Relaxed structures from a DFT study of an O vacancy near the interface of amorphous HfO2 on amorphous InGaZnO4

They can include metastable forms and reference structures, such as a clean host or a free molecule. Learned potentials proposed many of the starting structures, and made any amorphous part.

A periodic cell (Ga20Hf40In20O159Zn20, charge +1, net moment 1 μB), relaxed in r2SCAN:
259
Lattice="11 0 0 0 11 0 0 0 26.3517" pbc="T T T"
O 7.854 1.071 0.067
O 6.031 8.429 0.138
In 1.704 9.34 0.245
O 4.373 5.729 0.442
O 5.141 0.142 0.487
Ga 0.876 4.369 0.713
O 3.428 8.306 0.674
In 9.528 2.206 0.857
O 10.374 5.628 0.874
Zn 5.227 2.079 1.006
O 0.193 7.998 1.141
O 7.608 9.816 1.549
O 7.159 5.488 1.692
Zn 6.941 7.556 1.651
In 4.822 9.616 1.837
In 1.889 1.069 1.907
In 9.687 9.615 1.866
O 0.761 10.307 1.905
Zn 7.267 0.672 2.047
O 0.75 2.875 1.986
O 1.816 5.393 2.02
O 3.642 2.213 2.196
Ga 8.984 5.564 2.198
In 3.616 6.647 2.161
O 8.773 7.513 2.302
O 6.578 2.507 2.41
Ga 0.65 6.827 2.5
O 9.278 0.861 2.556
O 9.204 3.713 2.61
Zn 2.923 3.814 2.93
Zn 6.15 4.328 2.938
O 5.298 7.801 2.855
O 3.217 10.482 2.933
O 2.007 7.862 3.15
O 5.848 10.934 3.358
O 4.446 5.008 3.502
O 10.428 5.997 3.638
Ga 1.634 9.643 3.63
Zn 4.276 1.035 3.704
In 0.088 3.942 3.749
Zn 8.074 2.607 3.86
O 10.279 9.384 4.026
O 1.234 0.671 4.094
In 10.161 0.537 4.486
O 7.584 6.095 4.544
In 9.039 7.658 4.491
O 1.951 3.971 4.642
Ga 6.827 10.476 4.808
In 5.674 7.325 4.852
O 7.251 8.751 5.009
O 10.106 2.729 5.107
O 6.736 3.43 5.072
O 8.137 0.8 5.169
O 3.768 1.937 5.33
O 3.474 6.864 5.26
In 3.649 4.826 5.547
O 1.81 9.349 5.562
Ga 7.238 4.965 5.949
In 1.977 1.028 6.024
Zn 5.406 2.356 6.118
O 5.939 0.247 6.266
O 5.606 5.752 6.369
O 9.925 7.617 6.441
Ga 2.954 8.176 6.357
Zn 0.022 9.191 6.438
O 10.926 0.161 6.479
O 4.777 8.63 6.688
Ga 10.471 3.136 6.848
Ga 7.683 1.071 7.019
O 0.029 4.856 7.222
O 8.357 4.982 7.419
Ga 4.812 10.345 7.391
O 1.11 2.358 7.588
O 3.515 4.301 7.565
Ga 9.778 6.204 7.574
O 3.04 10.921 7.553
O 9.145 2.229 7.745
O 6.465 2.333 7.734
Zn 5.373 7.033 7.82
O 8.352 10.649 8.013
Zn 1.671 4.399 8.053
O 2.507 8.116 8.242
In 10.245 0.49 8.459
O 0.309 9.603 8.637
O 7.028 7.351 8.735
Ga 2.17 9.873 8.885
In 7.794 3.52 8.995
O 5.55 10.457 9.041
Zn 2.193 1.854 9.144
In 7.376 9.295 9.229
Ga 4.331 4.382 9.286
O 10.206 6.775 9.326
Zn 5.636 1.356 9.434
O 4.346 6.396 9.397
O 4.032 2.495 9.566
O 2.092 5.133 9.842
Ga 2.59 6.929 9.755
O 6.109 4.496 9.914
Ga 10.775 8.466 10.014
O 2.312 0.121 10.203
O 7.337 1.846 10.274
O 10.242 0.996 10.439
O 9.247 3.928 10.44
In 6.305 6.596 10.599
Ga 9.711 5.668 10.749
O 9.203 9.222 10.661
O 1.44 8.001 10.809
O 1.535 2.517 10.936
O 6.562 8.83 11.116
In 8.516 0.485 11.382
Zn 0.83 0.558 11.534
In 3.494 1.806 11.617
Ga 1.724 4.263 11.559
O 8.225 6.363 11.571
O 5.389 1.035 11.77
O 3.589 3.996 11.847
Zn 6.574 2.781 11.914
O 0.083 5.139 11.864
Ga 5.769 10.234 12.048
O 4.934 6.714 12.146
In 9.864 3.133 12.355
In 8.558 8.338 12.532
O 0.359 9.885 12.471
O 8.111 1.989 12.912
Ga 4.562 5.121 12.86
Ga 1.132 8.259 12.876
O 4.467 9.472 12.993
O 7.499 10.457 12.952
O 10.897 1.523 13.155
O 6.204 4.233 13.152
O 10.458 7.419 13.222
O 2.689 0.938 13.317
O 2.056 6.674 13.367
O 1.354 3.881 13.521
Zn 7.768 5.624 13.61
Zn 5.518 7.926 13.592
O 9.468 4.505 13.91
O 7.338 7.494 13.897
Zn 10.559 10.672 13.979
Hf 0.266 5.654 14.053
Zn 3.304 10.274 14.242
Hf 1.5 2.112 14.448
Hf 7.416 0.907 14.66
O 4.257 5.399 14.688
O 1.884 8.815 14.698
O 5.668 2.167 15.11
Hf 2.991 7.066 15.235
O 9.068 10.856 15.193
Hf 5.668 4.151 15.419
O 4.744 8.067 15.389
O 0.749 0.264 15.511
O 7.371 5.075 15.561
O 8.456 2.295 15.735
O 1.659 5.6 15.769
O 10.222 5.962 15.829
O 6.142 10.761 15.793
O 2.937 2.561 15.85
O 0.147 2.742 15.891
Hf 9.193 4.232 16.15
O 3.392 10.639 16.135
Hf 10.038 1.117 16.527
Hf 4.551 1.188 16.582
Hf 1.323 9.664 16.74
Hf 5.843 8.979 16.818
O 7.51 7.971 16.955
O 2.391 7.792 17.109
O 10.797 8.201 17.119
O 5.435 4.276 17.364
Hf 0.592 6.351 17.399
Hf 1.787 3.305 17.474
O 10.89 4.292 17.615
O 10.479 10.559 17.77
O 8.322 4.621 17.918
O 5.09 7.38 17.986
O 5.888 1.454 18.062
Hf 9.046 8.705 18.15
Hf 6.744 6.081 18.2
O 9.365 1.943 18.26
O 3.493 2.241 18.272
O 2.227 10.211 18.381
O 2.111 5.111 18.526
O 5.097 9.914 18.539
O 7.964 10.358 18.541
O 1.046 1.931 18.633
Hf 3.552 8.472 19.043
Hf 5.228 3.192 19.176
O 8.117 7.166 19.237
Hf 9.824 3.754 19.277
O 10.595 6.111 19.29
Hf 9.684 0.389 19.617
Hf 2.567 0.812 19.697
O 5.848 5.268 19.745
O 1.684 7.751 19.701
Hf 6.323 0.228 19.761
O 10 8.937 19.962
O 6.855 2.495 20.183
O 4.572 1.258 20.385
Hf 1.388 5.746 20.351
O 8.636 4.757 20.517
O 0.522 0.153 20.604
O 3.007 9.913 20.632
O 9.7 2.176 20.732
O 0.422 4.012 20.692
O 4.27 7.586 20.69
O 4.153 3.815 20.794
O 8.127 0.138 20.904
Hf 9.268 6.663 20.921
Hf 0.802 9.109 21.042
O 2.268 1.981 21.377
O 5.993 9.916 21.463
Hf 4.669 5.703 21.607
Hf 7.537 3.551 21.748
O 0.166 7.008 21.739
Hf 0.376 2.228 21.86
O 7.932 7.821 21.875
O 2.54 5.907 21.979
Hf 4.122 2.323 22.326
O 6.512 5.204 22.305
Hf 4.188 9.223 22.275
Hf 7.909 9.773 22.402
O 2.082 8.674 22.613
O 10.079 9.552 22.574
O 4.028 0.227 22.849
O 8.956 5.62 22.847
O 6.155 2.42 22.881
O 5.093 7.388 23.11
O 4.152 4.286 23.216
O 8.71 2.893 23.263
Hf 1.536 6.943 23.441
O 0.61 0.819 23.45
O 0.403 3.402 23.503
Hf 7.251 6.727 23.566
O 8.508 0.121 24.017
O 7.249 8.762 24.132
O 3.255 2.123 24.305
Hf 9.694 4.428 24.342
Hf 10.397 10.428 24.373
O 3.96 9.274 24.516
O 6.111 0.308 24.585
Hf 7.299 1.995 24.578
O 0.093 6.032 24.599
O 2.959 6.345 24.703
Hf 4.113 0.249 24.883
O 5.896 5.849 24.901
O 0.602 8.644 24.896
Hf 1.198 2.08 24.994
Hf 4.003 4.363 25.18
O 8.496 6.354 25.249
Hf 4.586 7.433 25.314
O 8.247 3.607 25.626
O 5.575 3.088 25.731
Hf 7.267 10.028 25.802
O 10.786 0.828 25.917
O 10.757 3.371 25.913
Hf 10.153 7.292 25.866
O 9.293 9.272 25.921
O 2.262 3.709 26.014
O 2.365 0.396 26.13
Zn 6.859 4.836 26.252

A periodic cell (Ga20Hf40In20O159Zn20, charge +1, net moment 1 μB), relaxed in r2SCAN:
259
Lattice="11 0 0 0 11 0 0 0 26.3517" pbc="T T T"
O 7.843 1.029 0.059
O 6.036 8.398 0.091
In 1.712 9.316 0.225
O 4.359 5.717 0.441
O 5.145 0.1 0.477
Ga 0.879 4.342 0.724
O 3.424 8.276 0.676
In 9.486 2.183 0.857
O 10.378 5.603 0.885
Zn 5.213 2.028 1.016
O 0.198 7.974 1.106
O 7.588 9.771 1.538
Zn 6.968 7.519 1.581
O 7.178 5.446 1.66
In 4.822 9.581 1.83
In 9.679 9.593 1.828
O 0.739 10.295 1.845
In 1.885 1.031 1.917
O 0.81 2.874 2.028
O 1.827 5.382 1.999
Zn 7.251 0.609 2.062
O 3.657 2.139 2.241
Ga 8.984 5.516 2.215
In 3.611 6.628 2.197
O 8.784 7.471 2.275
O 6.621 2.454 2.367
O 9.265 0.816 2.542
Ga 0.627 6.785 2.457
O 9.212 3.663 2.633
Zn 6.147 4.259 2.829
O 5.351 7.759 2.777
Zn 2.893 3.762 2.896
O 3.185 10.407 2.897
O 1.951 7.833 3.141
O 4.469 4.907 3.412
O 5.825 10.887 3.39
O 10.434 5.954 3.633
Ga 1.557 9.606 3.593
Zn 4.196 0.917 3.758
In 0.107 3.907 3.786
Zn 8.043 2.561 3.869
O 10.312 9.334 3.941
O 1.219 0.593 4.09
In 10.136 0.489 4.469
O 7.646 6.03 4.51
In 9.084 7.631 4.464
O 1.995 4.03 4.64
In 5.773 7.283 4.758
Ga 6.803 10.445 4.851
O 3.645 6.885 4.964
O 7.287 8.722 5.008
O 10.146 2.677 5.129
O 6.678 3.351 5.085
O 8.102 0.789 5.171
O 3.694 1.659 5.451
In 3.745 4.854 5.458
O 1.851 9.321 5.544
Ga 7.255 4.888 5.904
In 1.935 0.673 6.103
Zn 5.317 2.268 6.153
Ga 2.948 8.001 6.207
O 5.651 5.733 6.308
O 5.937 0.142 6.352
O 9.929 7.568 6.421
O 10.827 10.996 6.406
Zn 0.1 9.068 6.525
O 4.697 8.537 6.756
Ga 10.555 3.062 6.873
Ga 7.667 1.077 7.036
O 10.998 4.798 7.24
O 8.311 4.994 7.421
O 3.507 4.293 7.468
Ga 4.8 10.229 7.484
O 0.98 2.027 7.624
Ga 9.756 6.173 7.562
O 2.115 7.116 7.63
O 6.428 2.328 7.735
O 9.121 2.256 7.732
Zn 1.773 5.073 7.742
Zn 5.589 7.04 7.73
O 2.997 10.607 7.724
O 8.37 10.688 8.045
In 10.289 0.532 8.407
O 0.373 9.663 8.6
O 7.165 7.387 8.743
In 7.786 3.549 8.994
O 5.563 10.476 9.115
Zn 2.077 2.199 9.169
Ga 4.285 4.456 9.215
O 4.47 6.539 9.261
O 10.275 6.769 9.294
In 7.43 9.338 9.27
Ga 2.147 9.97 9.252
Zn 5.577 1.408 9.432
Ga 2.698 6.968 9.431
O 3.981 2.587 9.577
O 2.314 5.17 9.798
O 6.069 4.551 9.874
Ga 10.815 8.474 9.915
O 2.3 0.392 10.332
O 7.286 1.929 10.279
O 1.794 8.349 10.271
O 10.218 0.994 10.415
O 9.27 3.978 10.463
In 6.311 6.634 10.575
O 9.275 9.192 10.661
Ga 9.716 5.727 10.751
O 1.413 2.705 10.961
O 6.585 8.858 11.141
In 8.477 0.566 11.353
Ga 1.734 4.425 11.533
Zn 0.775 0.673 11.561
In 3.434 1.877 11.617
O 8.23 6.409 11.574
O 5.346 1.095 11.76
O 0.169 5.406 11.832
Zn 6.542 2.823 11.932
O 3.525 4.024 11.989
Ga 5.747 10.291 12.014
O 4.932 6.754 12.121
In 9.885 3.187 12.36
In 8.533 8.392 12.528
O 0.416 9.927 12.478
O 8.112 2.049 12.906
Ga 4.573 5.179 12.868
O 7.474 10.523 12.932
O 4.453 9.54 12.986
O 10.882 1.557 13.163
O 6.204 4.285 13.162
Ga 1.051 8.399 13.207
O 2.688 1.025 13.359
O 2.031 6.814 13.427
O 10.404 7.533 13.382
O 1.237 3.939 13.529
Zn 7.765 5.684 13.614
Zn 5.493 7.983 13.571
O 9.466 4.58 13.88
O 7.308 7.545 13.893
Zn 10.526 10.747 13.962
Hf 0.255 5.712 14.083
Zn 3.357 10.375 14.27
Hf 1.482 2.183 14.471
Hf 7.392 0.949 14.644
O 4.272 5.475 14.706
O 1.902 8.909 14.827
O 5.654 2.215 15.097
O 9.04 10.888 15.178
Hf 3.016 7.109 15.295
Hf 5.673 4.198 15.415
O 4.741 8.155 15.39
O 0.726 0.313 15.515
O 7.377 5.117 15.571
O 8.432 2.329 15.729
O 1.658 5.646 15.785
O 6.131 10.806 15.796
O 2.913 2.638 15.866
O 0.101 2.778 15.903
O 10.216 5.981 15.862
Hf 9.19 4.255 16.162
O 3.379 10.728 16.16
Hf 10.006 1.142 16.521
Hf 4.551 1.256 16.59
Hf 5.864 9.02 16.833
Hf 1.302 9.724 16.778
O 7.514 7.977 16.956
O 10.803 8.227 17.129
O 2.4 7.823 17.156
O 5.436 4.281 17.361
Hf 0.593 6.379 17.426
Hf 1.784 3.335 17.507
O 10.894 4.315 17.641
O 10.48 10.587 17.761
O 8.32 4.623 17.923
O 5.094 7.396 17.968
O 5.887 1.471 18.074
Hf 6.743 6.099 18.196
Hf 9.043 8.711 18.154
O 9.352 1.946 18.267
O 3.494 2.27 18.286
O 2.236 10.237 18.405
O 2.114 5.138 18.546
O 7.95 10.361 18.521
O 5.102 9.918 18.558
O 1.045 1.957 18.662
Hf 3.548 8.484 19.049
Hf 5.238 3.212 19.188
O 8.12 7.175 19.243
Hf 9.821 3.74 19.283
O 10.587 6.141 19.301
Hf 9.691 0.382 19.625
Hf 2.574 0.83 19.716
O 5.839 5.285 19.737
O 1.674 7.767 19.717
Hf 6.32 0.236 19.768
O 10 9.008 19.95
O 6.856 2.507 20.198
O 4.573 1.265 20.395
Hf 1.376 5.762 20.371
O 8.623 4.746 20.509
O 0.532 0.171 20.618
O 3.009 9.921 20.644
O 9.704 2.169 20.738
O 0.406 4.027 20.706
O 4.265 7.586 20.691
O 4.155 3.821 20.801
O 8.123 0.137 20.895
Hf 9.258 6.632 20.93
Hf 0.797 9.126 21.056
O 2.271 1.999 21.393
O 5.994 9.91 21.464
Hf 4.658 5.707 21.611
O 0.148 7.01 21.75
Hf 7.541 3.553 21.768
Hf 0.375 2.225 21.871
O 7.934 7.801 21.875
O 2.533 5.912 21.988
Hf 4.124 2.326 22.337
O 6.501 5.201 22.299
Hf 4.183 9.219 22.28
Hf 7.91 9.757 22.388
O 2.079 8.671 22.614
O 10.083 9.549 22.562
O 4.025 0.219 22.85
O 8.937 5.576 22.85
O 6.157 2.418 22.892
O 5.088 7.38 23.116
O 4.145 4.281 23.223
O 8.717 2.867 23.269
O 0.61 0.806 23.451
O 0.4 3.389 23.522
Hf 1.521 6.946 23.453
Hf 7.237 6.712 23.572
O 8.503 0.109 24
O 7.265 8.749 24.113
O 3.255 2.112 24.306
Hf 9.695 4.399 24.352
Hf 10.39 10.417 24.369
O 3.938 9.259 24.522
O 6.103 0.285 24.57
Hf 7.304 1.958 24.573
O 0.077 6.013 24.596
O 2.936 6.324 24.704
Hf 4.106 0.234 24.881
O 5.881 5.822 24.894
O 0.591 8.623 24.879
Hf 1.195 2.055 25.007
Hf 3.998 4.341 25.191
O 8.48 6.323 25.254
Hf 4.564 7.405 25.323
O 8.251 3.563 25.635
O 5.563 3.062 25.75
Hf 7.251 10.005 25.788
O 10.766 0.812 25.908
O 10.754 3.342 25.94
Hf 10.139 7.271 25.862
O 9.284 9.252 25.91
O 2.262 3.676 26.025
O 2.358 0.387 26.12
Zn 6.857 4.801 26.224

A periodic cell (Ga20Hf40In20O159Zn20, charge +1, net moment 1 μB), relaxed in r2SCAN:
259
Lattice="11 0 0 0 11 0 0 0 26.3517" pbc="T T T"
O 7.877 1.054 0.056
O 6.056 8.409 0.102
In 1.725 9.325 0.23
O 4.373 5.723 0.442
O 5.177 0.106 0.472
Ga 0.876 4.353 0.718
O 3.441 8.283 0.676
In 9.536 2.176 0.887
O 10.38 5.611 0.882
Zn 5.235 2.045 1.002
O 0.213 7.977 1.119
O 7.626 9.794 1.534
Zn 6.985 7.523 1.595
O 7.19 5.447 1.691
In 4.843 9.589 1.827
O 0.747 10.315 1.843
In 1.888 1.065 1.898
In 9.698 9.581 1.852
O 0.759 2.868 1.991
O 1.846 5.385 1.992
Zn 7.267 0.618 2.064
O 3.659 2.181 2.199
Ga 9.005 5.535 2.235
In 3.644 6.624 2.212
O 8.791 7.479 2.31
O 6.621 2.446 2.369
Ga 0.659 6.792 2.476
O 9.258 0.876 2.634
O 9.231 3.686 2.651
O 5.37 7.773 2.787
O 3.202 10.47 2.836
Zn 2.948 3.798 2.905
Zn 6.194 4.244 2.902
O 1.99 7.848 3.142
O 5.849 10.888 3.407
O 4.509 4.911 3.468
O 10.464 5.958 3.645
Ga 1.607 9.641 3.567
Zn 4.232 0.966 3.711
Zn 8.132 2.496 3.843
In 0.113 3.875 3.797
O 10.343 9.327 3.921
O 1.224 0.667 4.079
In 9.133 7.642 4.518
In 10.192 0.425 4.57
O 2.006 4.042 4.607
O 7.668 6.039 4.559
In 5.812 7.241 4.762
Ga 6.841 10.432 4.857
O 6.779 3.34 5.042
O 3.701 6.871 4.963
O 7.308 8.709 5.007
O 8.172 0.744 5.221
O 10.222 2.681 5.22
O 3.752 1.771 5.393
O 2.053 9.483 5.431
In 3.678 4.85 5.54
Ga 7.272 4.871 5.928
Zn 5.445 2.221 6.046
In 2.013 0.673 6.063
Ga 3.002 8.072 6.114
O 5.992 0.156 6.349
O 5.639 5.661 6.351
O 9.919 7.57 6.481
O 10.946 10.784 6.472
O 4.743 8.564 6.724
Zn 0.388 8.851 6.76
Ga 10.645 3.113 6.964
Ga 7.762 1.065 7.073
O 8.348 4.956 7.429
O 1.819 7.476 7.381
O 0.081 4.826 7.461
Ga 4.851 10.245 7.475
O 1.014 1.96 7.614
O 3.313 4.543 7.586
Ga 9.773 6.163 7.602
O 6.483 2.329 7.696
Zn 5.494 7.035 7.73
O 3.111 10.809 7.711
O 9.202 2.221 7.772
Zn 1.763 5.654 8.037
O 8.429 10.679 8.107
In 10.408 0.443 8.399
O 7.147 7.344 8.674
O 0.579 9.612 8.843
In 7.782 3.526 8.975
Zn 2.124 2.149 9.134
O 5.643 10.495 9.108
Ga 4.196 4.515 9.24
In 7.468 9.27 9.228
Ga 2.45 9.885 9.247
O 4.413 6.689 9.311
Zn 5.566 1.438 9.356
O 10.276 6.786 9.352
O 3.992 2.611 9.566
O 6.007 4.573 9.837
O 2.444 5.291 10.112
Ga 10.888 8.448 10.092
O 7.245 1.919 10.272
O 2.345 0.335 10.356
O 10.216 0.967 10.39
O 9.184 3.96 10.469
In 6.301 6.611 10.516
Ga 3.092 7.015 10.605
O 9.238 9.159 10.644
Ga 9.686 5.696 10.739
O 1.417 2.645 10.922
O 1.525 8.01 11.02
O 6.527 8.772 11.09
In 8.489 0.584 11.327
Zn 0.764 0.606 11.538
O 8.178 6.381 11.538
In 3.426 1.774 11.602
Ga 1.71 4.307 11.629
O 5.352 1.063 11.819
Zn 6.502 2.82 11.912
O 0.061 5.215 11.864
O 4.529 6.72 11.936
Ga 5.733 10.252 11.939
O 3.487 3.849 12.156
In 9.87 3.195 12.364
In 8.493 8.362 12.497
O 0.27 9.915 12.473
O 7.481 10.477 12.837
O 8.069 2.044 12.891
Ga 4.491 5.13 12.869
O 4.385 9.495 12.864
Ga 1.051 8.314 12.963
O 10.833 1.54 13.14
O 6.171 4.351 13.075
O 2.626 0.952 13.345
O 10.37 7.465 13.273
O 1.996 6.69 13.418
Zn 5.387 7.983 13.516
O 1.186 3.895 13.568
Zn 7.737 5.639 13.589
O 7.164 7.479 13.769
O 9.407 4.549 13.913
Zn 10.464 10.711 13.96
Hf 0.208 5.69 14.083
Zn 3.291 10.297 14.217
Hf 1.438 2.116 14.465
Hf 7.349 0.959 14.609
O 4.277 5.511 14.681
O 1.845 8.852 14.704
O 5.617 2.23 15.076
O 8.971 10.876 15.161
Hf 2.948 7.1 15.266
O 4.675 8.168 15.336
Hf 5.639 4.206 15.426
O 0.668 0.287 15.497
O 7.342 5.11 15.558
O 8.372 2.317 15.721
O 6.075 10.799 15.737
O 1.625 5.621 15.796
O 2.872 2.606 15.851
O 0.054 2.747 15.901
O 10.176 5.981 15.856
O 3.332 10.697 16.11
Hf 9.163 4.238 16.16
Hf 9.948 1.123 16.51
Hf 4.505 1.235 16.558
Hf 1.28 9.71 16.742
Hf 5.812 9.014 16.793
O 7.482 8.009 16.927
O 2.356 7.833 17.119
O 10.766 8.227 17.112
O 5.386 4.291 17.352
Hf 0.557 6.378 17.422
Hf 1.749 3.333 17.491
O 10.861 4.316 17.622
O 10.451 10.584 17.752
O 8.284 4.629 17.913
O 5.059 7.395 17.93
O 5.848 1.468 18.039
Hf 9.015 8.726 18.141
Hf 6.72 6.105 18.193
O 9.328 1.959 18.253
O 3.461 2.262 18.265
O 2.199 10.245 18.374
O 2.084 5.133 18.536
O 5.077 9.922 18.52
O 7.937 10.385 18.515
O 1.015 1.976 18.674
Hf 3.524 8.491 19.037
Hf 5.205 3.202 19.172
O 8.096 7.184 19.224
Hf 9.805 3.753 19.281
O 10.566 6.132 19.295
Hf 9.673 0.397 19.616
Hf 6.305 0.241 19.75
Hf 2.547 0.833 19.702
O 5.819 5.287 19.725
O 1.654 7.767 19.695
O 9.978 8.996 19.941
O 6.834 2.499 20.171
O 4.553 1.269 20.373
Hf 1.365 5.765 20.366
O 8.604 4.757 20.503
O 0.511 0.17 20.607
O 2.996 9.924 20.619
O 9.683 2.182 20.73
O 0.389 4.035 20.704
O 4.253 7.591 20.669
O 4.144 3.821 20.794
O 8.11 0.147 20.89
Hf 9.245 6.647 20.924
Hf 0.776 9.125 21.047
O 2.257 1.998 21.385
O 5.982 9.917 21.441
Hf 4.655 5.712 21.607
Hf 7.525 3.542 21.75
O 0.142 7.018 21.738
Hf 0.361 2.233 21.864
O 7.92 7.817 21.863
O 2.528 5.918 21.979
Hf 4.115 2.33 22.33
O 6.501 5.202 22.29
Hf 4.177 9.223 22.267
Hf 7.902 9.77 22.386
O 2.074 8.679 22.598
O 10.079 9.55 22.557
O 4.025 0.223 22.841
O 8.942 5.606 22.841
O 6.15 2.42 22.877
O 5.085 7.384 23.096
O 4.143 4.29 23.217
O 8.709 2.883 23.256
O 0.601 0.816 23.442
O 0.397 3.398 23.509
Hf 1.526 6.955 23.451
Hf 7.24 6.722 23.564
O 8.51 0.111 24
O 7.253 8.762 24.107
O 3.255 2.118 24.295
Hf 9.688 4.415 24.346
Hf 10.395 10.419 24.369
O 3.952 9.267 24.512
O 6.115 0.304 24.568
Hf 7.304 1.988 24.58
O 0.084 6.021 24.591
O 2.947 6.342 24.7
Hf 4.117 0.243 24.874
O 5.888 5.838 24.893
O 0.606 8.629 24.881
Hf 1.195 2.067 24.994
Hf 4.001 4.354 25.186
O 8.489 6.347 25.246
Hf 4.576 7.421 25.326
O 8.237 3.602 25.614
O 5.567 3.07 25.73
Hf 7.268 10.023 25.786
O 10.785 0.812 25.909
O 10.746 3.351 25.923
Hf 10.153 7.277 25.865
O 9.296 9.254 25.903
O 2.258 3.692 26.009
O 2.373 0.393 26.11
Zn 6.858 4.832 26.247
